Relaxed structures: amorphous Si91B9 oxynitride with 30% N

A learned potential made each cell by melting and quenching, and DFT then relaxed it at 0 K.

A cell of the glass, with its volume free (B3N19O44Si34), relaxed in r2SCAN+rVV10:
100
Lattice="11.0031 0 0 0 11.0031 0 0 0 11.0031" pbc="T T T"
O 8.098 9.778 0.021
Si 2.628 3.833 0.122
Si 8.911 5.912 0.085
N 4.19 9.514 0.111
Si 2.786 10.508 0.224
Si 0.081 9.214 0.344
O 1.669 9.355 0.268
O 10.529 10.745 0.319
Si 8.948 0.132 0.4
O 3.641 2.778 0.778
O 3.041 7.139 0.94
N 5.587 0.778 1.048
Si 5.4 10.189 1.055
N 1.295 4.268 1.173
O 9.199 6.378 1.612
N 2.847 0.465 1.701
Si 4.337 1.629 1.689
O 10.753 8.546 1.77
O 8.735 0.551 1.948
O 5.863 9.177 2.176
O 5.164 6.56 2.334
Si 3.536 6.675 2.446
Si 10.227 7.217 2.533
Si 1.305 4.908 2.743
O 0.495 6.284 2.84
Si 1.812 0.931 2.901
N 0.215 1.428 3.011
O 2.863 5.311 2.973
O 4.567 2.215 3.186
Si 5.388 7.953 3.176
Si 9.662 0.711 3.265
N 3.638 7.934 3.661
O 0.772 3.955 3.948
N 9.573 7.819 3.972
O 8.25 5.669 4.132
O 10.046 10.385 4.079
N 2.317 1.684 4.332
O 8.854 1.672 4.299
N 6.584 7.91 4.278
Si 0.718 2.415 4.429
O 1.081 8.691 4.534
O 6.474 4.179 4.576
Si 8.112 7.226 4.59
Si 3.998 2.097 4.715
Si 10.5 9.002 4.772
B 7.714 4.682 4.893
Si 2.64 8.465 4.994
O 3.167 9.958 5.331
O 4.813 0.848 5.433
B 9.293 1.875 5.593
N 3.978 3.548 5.654
N 10.73 2.07 5.788
Si 5.448 4.574 5.822
O 8.412 4.323 6.041
Si 6.112 7.646 5.956
N 5.371 6.19 6.125
Si 4.448 10.446 6.206
N 7.844 7.554 6.266
O 10.126 9.031 6.349
O 2.646 7.66 6.449
O 5.434 9.146 6.367
O 8.385 1.885 6.626
O 6.156 3.595 7
O 1.606 3.308 7.057
Si 7.72 3.297 7.14
Si 3.168 3.703 7.176
Si 9.028 8.182 7.23
Si 0.533 2.109 7.314
O 1.42 0.79 7.555
O 3.942 10.878 7.693
O 3.438 5.214 7.799
O 9.822 6.946 7.943
Si 2.403 7.829 8.061
O 1.878 9.363 8.28
O 8.386 9.131 8.408
Si 2.465 10.87 8.353
O 10.448 2.243 8.488
O 3.963 3.041 8.504
O 1.281 6.837 8.673
N 8.055 3.426 8.837
Si 4.368 4.58 9.028
Si 10.79 6.921 9.235
O 3.589 7.667 9.183
N 5.991 5.014 9.258
Si 9.28 2.484 9.587
B 7.211 4.26 9.662
O 2.564 0.396 9.9
O 1.504 3.545 9.926
Si 8.626 8.651 9.939
N 10.345 8.365 10.098
O 8.596 1.165 10.227
N 10.439 5.602 10.292
N 7.982 7.138 10.268
Si 6.56 6.185 10.384
O 3.639 4.918 10.462
Si 0.246 4.174 10.798
Si 3.964 7.823 10.754
O 10.028 3.115 10.9
O 5.45 7.221 10.86
N 7.589 4.83 10.961

A cell of the glass, with its volume free (B3N19O44Si34), relaxed in r2SCAN+rVV10:
100
Lattice="11.0578 0 0 0 11.0578 0 0 0 11.0578" pbc="T T T"
Si 7.626 0.657 0.035
N 8.519 2.134 0.012
O 6.727 8.367 0.041
O 8.513 10.311 0.072
Si 9.994 2.696 0.583
O 9.099 7.514 0.636
Si 5.151 8.093 0.697
Si 8.17 8.844 0.733
Si 1.659 5.132 1.059
N 6.391 0.524 1.159
O 10.713 1.396 1.316
O 1.9 3.499 1.317
O 0.39 6.103 1.482
N 3.398 0.799 1.659
O 2.943 5.83 1.674
O 5.213 6.847 1.715
N 4.821 9.443 1.674
O 9.895 3.814 1.771
Si 10.124 6.952 1.814
Si 5.093 1.263 2.043
Si 2.881 2.426 2.103
N 4.555 2.885 2.254
O 2.037 9.231 2.253
Si 3.333 10.244 2.297
Si 6.283 10.25 2.295
N 7.738 9.266 2.368
O 10.365 8.349 2.565
Si 4.016 6.404 2.745
Si 10.107 1.109 2.8
O 8.627 1.779 2.803
O 9.338 6 2.867
Si 9.926 4.535 3.244
Si 9.245 9.249 3.299
O 9.947 10.672 3.281
N 5.616 0.284 3.448
O 2.323 2.489 3.618
O 6.655 3.256 3.567
Si 5.103 3.65 3.674
O 3.337 7.498 3.688
O 0.417 4.392 3.782
N 4.63 5.285 3.823
O 10.939 1.83 3.946
Si 2.284 8.755 3.895
Si 7.985 2.552 4.069
N 3.319 10.162 4.057
Si 0.963 2.947 4.33
N 8.948 3.905 4.554
O 9.025 8.724 4.787
Si 4.73 10.708 4.795
N 1.091 8.385 4.95
O 7.771 1.345 5.12
N 4.556 3.38 5.286
O 5.61 9.487 5.444
Si 4.27 5.07 5.5
O 9.341 6.073 5.55
B 8.653 4.858 5.619
O 1.164 2.877 5.889
Si 8.945 7.601 5.932
O 4.622 0.742 5.981
O 2.794 5.348 6.096
O 10.064 0.374 6.278
Si 8.484 0.736 6.437
N 7.339 7.629 6.43
Si 4.578 2.252 6.537
O 5.286 5.872 6.465
Si 0.821 8.408 6.535
N 7.69 4.713 6.728
Si 6.593 9.192 6.686
O 7.687 10.421 6.821
Si 6.729 6.16 7.116
N 10.018 8.105 7.224
O 1.018 9.89 7.255
O 8.452 2.052 7.394
O 5.881 2.633 7.424
Si 1.662 2.687 7.401
Si 0.016 0.082 7.534
O 3.25 2.38 7.46
Si 7.359 3.25 7.619
Si 2.274 5.643 7.62
N 1.213 7.018 7.551
O 0.82 1.408 7.998
N 1.361 4.187 8.147
O 5.801 9.029 8.102
Si 10.86 7.036 8.466
N 3.506 5.948 8.683
O 6.624 6.51 8.714
Si 9.519 9.063 8.712
O 9.985 10.611 8.667
O 10.385 5.618 9.068
O 8.04 8.645 9.135
O 7.573 3.56 9.21
Si 6.407 8.051 9.293
B 4.016 6.84 9.439
Si 0.447 4.49 9.538
O 10.626 8.209 9.585
O 7.007 1.204 9.655
B 7.713 2.407 9.91
N 4.746 7.765 10.137
O 10.797 3.291 10.354
O 1.493 5.233 10.525

A cell of the glass, with its volume free (B4N18O43Si32), relaxed in r2SCAN+rVV10:
97
Lattice="10.4595 0 0 0 10.4595 0 0 0 10.4595" pbc="T T T"
O 0.595 9.887 0.238
O 10.182 7.436 0.335
N 2.85 1.106 0.578
Si 7.861 1.68 0.759
Si 4.058 8.507 0.761
Si 9.73 3.613 1.017
O 6.103 6.015 1.039
B 9.652 6.602 1.218
Si 1.814 10.323 1.202
O 10.243 5.29 1.304
N 3.168 3.712 1.352
O 2.618 8.914 1.392
O 7.362 0.364 1.531
N 0.835 3.176 1.522
Si 1.514 4.735 1.569
N 8.354 2.988 1.741
Si 2.264 2.169 1.951
O 4.922 8.03 2.029
O 8.71 6.953 2.08
O 1.415 0.775 2.492
O 5.912 3.525 2.51
Si 5.502 6.59 2.461
Si 4.344 3.836 2.681
O 1.703 5.559 2.954
Si 7.217 0.178 3.128
N 4.304 5.542 3.066
Si 7.441 3.375 3.317
O 5.7 10.08 3.358
N 3.267 2.705 3.473
O 8.389 4.775 3.53
Si 8.196 6.367 3.516
O 6.635 6.771 3.572
O 8.375 9.597 3.595
N 7.355 1.684 3.893
Si 2.94 5.936 3.975
O 2.702 7.448 4.489
O 8.96 7.231 4.641
N 3.091 0.204 4.683
Si 9.237 8.849 4.735
N 0.479 9.051 4.656
Si 4.797 10.273 4.691
Si 3.557 1.856 4.942
B 6.377 2.15 4.85
N 6.697 3.577 5.064
N 5.2 1.42 5.234
Si 1.523 10.31 5.344
O 3.072 5.058 5.365
Si 1.473 7.901 5.498
O 0.707 1.252 5.613
O 5.272 9.034 5.594
O 0.807 6.499 6.003
O 9.045 2.86 6.167
O 8.654 9.355 6.162
O 2.982 2.262 6.431
O 5.014 6.573 6.425
Si 7.614 3.61 6.494
Si 0.034 2.347 6.636
N 1.976 9.143 6.597
O 0.863 3.787 6.741
Si 3.949 5.398 6.72
Si 5.306 8.107 6.893
Si 1.142 5.349 7.114
O 4.597 4.026 7.257
O 6.792 2.719 7.558
N 8.031 4.949 7.552
O 6.767 8.312 7.605
Si 3.834 2.667 7.746
B 2.906 9.345 7.676
Si 8.054 9.314 7.658
N 2.68 5.826 7.825
O 4.069 8.591 7.825
O 10.289 1.52 8.036
N 7.633 0.386 8.285
O 0.159 5.66 8.365
B 7.343 5.79 8.525
N 4.739 1.468 8.606
Si 6.466 1.595 8.624
O 2.685 10.327 8.618
O 6.068 6.175 8.745
N 9.475 9.289 8.738
Si 9.243 4.985 8.812
Si 9.267 0.587 8.906
O 2.72 3.096 8.923
O 1.52 7.895 9.194
Si 2.528 6.661 9.32
O 8.271 6.097 9.538
Si 3.766 0.513 9.701
O 9.532 3.773 9.836
Si 0.159 8.615 9.797
O 4.649 4.539 9.872
O 6.741 2.119 10.14
Si 5.263 6.011 10.127
Si 3.184 4.007 10.155
N 3.939 7.103 10.192
O 9.199 1.234 10.382
O 2.032 5.319 10.381
O 4.665 9.754 10.366

A cell of the glass, with its volume free (B3N19O44Si34), relaxed in r2SCAN+rVV10:
100
Lattice="11.0365 0 0 0 11.0365 0 0 0 11.0365" pbc="T T T"
Si 4.686 1.27 0.148
O 10.906 8.716 0.17
Si 3.823 8.189 0.34
O 4.426 2.81 0.424
N 0.547 5.97 0.429
O 10.276 3.601 0.475
O 6.23 4.608 0.474
Si 10.019 10.028 0.55
Si 10.06 5.215 0.829
Si 0.795 7.617 0.959
N 3.089 4.814 1.204
O 4.992 8.964 1.187
Si 4.85 4.176 1.346
O 10.915 0.065 1.405
N 2.464 7.991 1.386
O 5.109 0.468 1.522
O 8.741 9.75 1.514
O 7.741 1.368 2.285
N 9.548 5.965 2.276
Si 5.346 10.088 2.276
O 5.088 5.402 2.588
N 0.391 7.669 2.638
Si 8.222 10.801 2.627
Si 2.355 4.808 2.734
N 5.351 2.984 2.761
Si 10.956 0.439 2.992
O 0.74 4.478 2.98
O 6.808 10.151 3.004
B 10.312 6.946 3.077
O 7.005 7.159 3.083
Si 2.034 7.678 3.099
Si 6.747 2.235 3.192
O 0.167 1.988 3.284
O 2.564 6.221 3.514
Si 8.363 6.315 3.463
N 2.998 3.511 3.566
O 4.466 9.818 3.603
O 1.17 10.711 3.639
O 9.489 11.031 3.618
Si 6.007 6.011 3.736
B 4.306 2.973 3.769
Si 0.152 3.399 4.069
O 9.546 7.183 4.227
N 7.453 5.11 4.288
O 9.628 3.681 4.387
O 2.247 8.542 4.455
N 7.13 2.436 4.823
Si 1.814 10.026 4.939
O 5.17 6.602 5.007
Si 8.174 3.79 5.103
N 4.313 2.607 5.19
Si 4.647 10.248 5.16
O 5.711 0.41 5.335
Si 2.813 3.566 5.263
O 3.147 10.743 5.521
N 1.069 3.495 5.557
Si 5.749 1.959 5.817
O 3.335 4.96 5.852
O 5.236 9.135 6.188
O 0.777 10.141 6.161
Si 4.585 5.865 6.319
O 8.501 3.718 6.685
O 5.808 4.869 6.815
O 0.911 1.628 7.262
Si 0.748 3.239 7.288
Si 0.701 0.041 7.478
N 5.924 2.212 7.503
N 3.728 6.486 7.698
Si 5.665 9.566 7.721
O 2.112 3.926 7.858
O 6.901 10.655 7.941
O 10.219 10.892 7.972
Si 5.906 3.848 8.105
Si 8.755 3.386 8.256
N 4.512 10.768 8.267
Si 5.866 0.799 8.512
N 10.491 3.659 8.501
Si 3.16 5.008 8.46
N 5.651 8.182 8.634
O 1.765 10.658 8.591
O 8.578 1.8 8.72
O 4.496 4.146 8.882
N 7.353 4.142 9.017
Si 4.029 7.603 8.987
Si 9.659 0.69 9.224
Si 3.19 10.486 9.317
O 2.462 5.753 9.707
B 5.943 7.369 9.81
N 3.181 8.856 9.856
O 10.856 1.492 10.001
O 7.09 6.721 9.971
O 5.919 1.182 10.088
Si 11.022 3.086 10.14
O 9.229 10.633 10.314
O 1.504 3.518 10.44
Si 7.298 5.17 10.42
N 4.696 6.98 10.492
O 3.387 0.492 10.567
O 8.811 5.384 10.88
Si 1.93 4.984 11.029

A cell of the glass, with its volume free (B3N19O44Si34), relaxed in r2SCAN+rVV10:
100
Lattice="10.6134 0 0 0 10.6134 0 0 0 10.6134" pbc="T T T"
N 7.867 8.297 0.289
O 1.66 8.78 0.297
O 9.867 10.208 0.332
O 9.264 2.126 0.446
O 5.133 7.286 0.451
N 8.644 5.525 0.567
Si 5.066 5.629 0.559
O 5.88 10.561 0.581
O 6.974 3.082 0.782
Si 2.599 10.036 0.84
O 3.472 5.344 0.891
N 2.283 1.238 1.059
Si 8.473 7.153 1.246
Si 9.316 0.757 1.279
O 10.258 7.748 1.425
Si 7.597 4.405 1.523
O 6.186 5.261 1.701
Si 4.897 8.101 1.851
O 8.019 0.211 2.002
N 3.693 9.337 1.981
Si 6.479 10.458 2.066
O 1.557 3.671 2.33
O 10.232 1.112 2.535
Si 2.306 2.215 2.537
O 1.831 7.119 2.502
N 6.171 8.898 2.675
O 4.438 6.863 2.837
Si 0.599 8.119 2.773
N 8.401 4.209 3.032
N 8.087 7.048 2.969
N 1.376 9.677 2.954
O 5.931 0.977 3.054
O 3.839 2.496 3.051
O 10.496 5.744 3.226
Si 0.496 0.361 3.63
Si 1.048 4.651 3.557
Si 3.023 6.826 3.577
Si 3.076 9.575 3.574
Si 8.889 5.764 3.724
Si 7.048 8.106 3.884
N 1.663 1.484 3.988
Si 4.751 1.516 3.989
O 10.259 8.087 4.077
N 2.501 5.367 4.246
O 3.889 0.129 4.377
Si 9.114 3.608 4.502
O 3.051 8.209 4.496
N 0.225 3.617 4.663
O 6.056 7.293 4.903
N 7.9 9.23 4.935
O 10.3 10.521 4.947
O 8.504 2.2 4.96
N 5.588 2.345 5.235
Si 9.581 9.092 5.171
Si 1.294 2.47 5.328
N 8.733 5.176 5.348
Si 3.183 4.662 5.648
O 2.716 3.131 5.732
O 4.805 4.696 5.759
Si 7.177 2.074 5.892
B 5.691 3.66 5.89
B 7.197 9.8 6.132
Si 5.892 7.429 6.526
O 0.689 1.828 6.649
O 9.936 8.468 6.611
N 7.327 0.562 6.674
N 6.957 3.657 6.656
O 6.416 8.944 6.848
Si 7.946 5.131 6.92
O 2.551 5.455 6.885
O 4.381 7.334 7.11
O 6.877 6.331 7.167
Si 2.988 6.762 7.718
O 1.731 7.774 7.672
Si 0.379 8.649 7.832
O 0.892 10.163 7.807
Si 0.86 1.117 8.079
O 8.936 5.305 8.273
Si 7.018 0.618 8.371
O 5.535 0.028 8.617
O 2.205 1.53 8.854
O 10.181 1.495 8.959
O 6.94 2.146 9.031
O 8.136 10.275 9.008
O 3.173 6.207 9.221
N 10.143 8.28 9.27
O 10.211 3.714 9.676
Si 9.699 5.225 9.787
B 9.871 2.436 9.887
O 5.505 4.601 9.915
Si 4.864 0.362 10.024
Si 8.865 9.241 10.016
Si 5.972 3.013 10.093
O 2.251 3.694 10.098
O 3.499 10.149 10.093
N 4.537 2.059 10.177
Si 2.812 2.183 10.213
N 0.721 6.018 10.23
Si 2.34 5.293 10.298
Si 0.524 7.709 10.529

A cell of the glass, with its volume free (B4N18O43Si32), relaxed in r2SCAN+rVV10:
97
Lattice="10.8591 0 0 0 10.8591 0 0 0 10.8591" pbc="T T T"
O 4.377 8.647 0.535
O 2.76 1.774 0.628
O 5.26 0.227 0.742
O 0.691 6.096 0.805
Si 5.024 7.186 0.789
O 4.493 3.645 0.922
O 3.819 6.121 0.86
O 0.471 8.728 1.144
N 0.515 0.599 1.453
O 8.241 7.855 1.508
Si 4.401 9.949 1.515
O 7.783 10.402 1.519
Si 3.773 4.769 1.785
Si 2.121 1.004 1.892
O 2.182 4.429 1.939
O 2.957 10.493 1.874
O 5.769 7.177 2.217
Si 0.146 9.911 2.201
Si 1.297 5.775 2.252
Si 8.152 9.145 2.496
O 4.94 9.51 2.98
O 9.611 9.594 2.963
O 4.495 4.958 3.213
O 2.131 1.743 3.321
N 0.018 5.901 3.367
Si 5.686 8.167 3.485
O 1.101 9.703 3.463
N 2.296 6.372 3.66
O 9.206 3.774 3.815
O 7.196 8.744 3.755
Si 9.438 5.376 4.019
Si 3.849 5.955 4.345
B 1.135 5.882 4.361
O 4.853 7.258 4.553
Si 1.611 1.635 4.86
O 0.038 2.11 4.987
Si 0.687 9.804 5.005
N 8.628 6.236 5.112
Si 9.459 2.843 5.169
O 8.124 1.881 5.341
O 1.766 0.118 5.418
N 1.126 5.008 5.462
O 10.097 10.381 5.533
O 0.77 8.294 5.603
O 2.604 2.599 5.686
N 3.806 5.03 5.851
O 6.617 4.705 6.094
Si 2.381 4.111 6.228
O 5.827 0.526 6.407
Si 8.161 5.218 6.365
N 9.486 4.005 6.465
Si 7.315 1.244 6.612
Si 0.104 4.87 6.83
Si 5.227 5.161 6.818
O 4.755 8.992 6.797
O 5.229 6.699 7.223
Si 0.405 7.972 7.177
Si 9.91 10.429 7.169
B 5.543 7.993 7.306
O 0.04 6.417 7.366
Si 4.84 10.493 7.439
N 8.49 0.383 7.616
N 1.319 3.934 7.633
O 9.96 8.855 7.612
O 0.497 0.193 7.689
O 3.28 0.066 7.776
O 1.744 8.674 7.847
O 8.211 5.66 7.936
N 7.127 2.232 7.992
O 6.665 8.293 8.03
O 5.142 4.258 8.165
Si 1.848 10.263 8.262
B 7.874 1.197 8.704
Si 6.157 3.255 8.945
N 5.663 10.337 8.945
B 6.638 9.24 9.011
Si 0.97 3.553 9.267
Si 8.631 4.997 9.37
N 10.453 4.66 9.571
O 0.211 7.63 9.729
O 0.407 2.082 9.811
N 5.024 2.201 9.76
O 7.358 4.045 9.785
O 2.496 3.692 9.909
N 1.518 10.276 9.943
N 7.564 0.934 10.099
N 7.554 9.028 10.104
Si 5.807 0.716 10.156
Si 10.56 6.205 10.402
Si 0.331 9.09 10.421
N 9.934 10.348 10.396
N 8.851 6.298 10.453
Si 0.387 0.642 10.567
O 6.232 6.812 10.643
Si 3.666 2.815 10.657
Si 8.279 10.414 10.805
Si 7.724 7.491 10.851
